Relaxed crystal structures

Hg2W3O8 (P63mc), relaxed in r2SCAN+U:
{"group": "P6_3mc", "cell": {"a": 5.833, "c": 11.387}, "sites": [["Hg", "2b", "1/3", "2/3", 0], ["Hg", "2b", "1/3", "2/3", 0.4551], ["W", "6c", 0.1458, 0.8542, 0.718], ["O", "2a", 0, 0, 0.0902], ["O", "2b", "1/3", "2/3", 0.8108], ["O", "6c", 0.1609, 0.8391, 0.3232], ["O", "6c", 0.4881, 0.5119, 0.6242]]}
